Relaxed surfaces of HfPd3 (Pm-3m)

Miller indices refer to the conventional cell with roughly a = 4.0 Å. A slab's termination, or an adsorbate's site, needn't be the most stable one. Unless it was free, the lattice is the bulk crystal's, which may come from another functional.

A (111) slab with CH3 added as an adsorbate (CH3Hf4Pd12), relaxed in RPBE with the first 8 atoms held:
20
Lattice="5.7221 0 0 2.8611 4.9555 0 0 0 22.0082" pbc="T T F"
Pd 4.305 2.485 6.236
Pd 7.14 2.485 6.236
Pd 5.722 4.941 6.236
Hf 0 0 6.421
Hf 5.722 3.304 8.427
Pd 1.437 0.829 8.603
Pd 4.286 0.829 8.603
Pd 2.861 3.297 8.603
Pd 5.722 1.652 10.899
Pd 4.292 4.129 10.899
Pd 7.152 4.129 10.899
Hf 2.861 1.652 11.006
Pd 2.861 0.008 13.184
Pd 1.438 2.474 13.184
Pd 4.285 2.474 13.184
Hf 0 0 13.428
C 0 0 15.644
H 5.729 1.029 16.05
H 3.748 4.435 16.05
H 7.689 4.447 16.05

A (111) slab with CH3 added as an adsorbate (CH3Hf4Pd12), relaxed in RPBE with the first 8 atoms held:
20
Lattice="5.7221 0 0 2.8611 4.9555 0 0 0 22.0082" pbc="T T F"
Pd 4.305 2.485 6.236
Pd 7.14 2.485 6.236
Pd 5.722 4.941 6.236
Hf 0 0 6.421
Hf 5.722 3.304 8.427
Pd 1.437 0.829 8.603
Pd 4.286 0.829 8.603
Pd 2.861 3.297 8.603
Pd 5.698 1.656 10.924
Pd 4.283 4.106 10.924
Pd 7.14 4.123 10.9
Hf 2.861 1.652 11.054
Hf 0.012 0.007 13.066
Pd 2.873 0.018 13.231
Pd 1.452 2.479 13.231
Pd 4.315 2.491 13.408
C 3.985 2.301 15.523
H 3.963 1.26 15.864
H 3.072 2.802 15.864
H 4.869 2.811 15.931
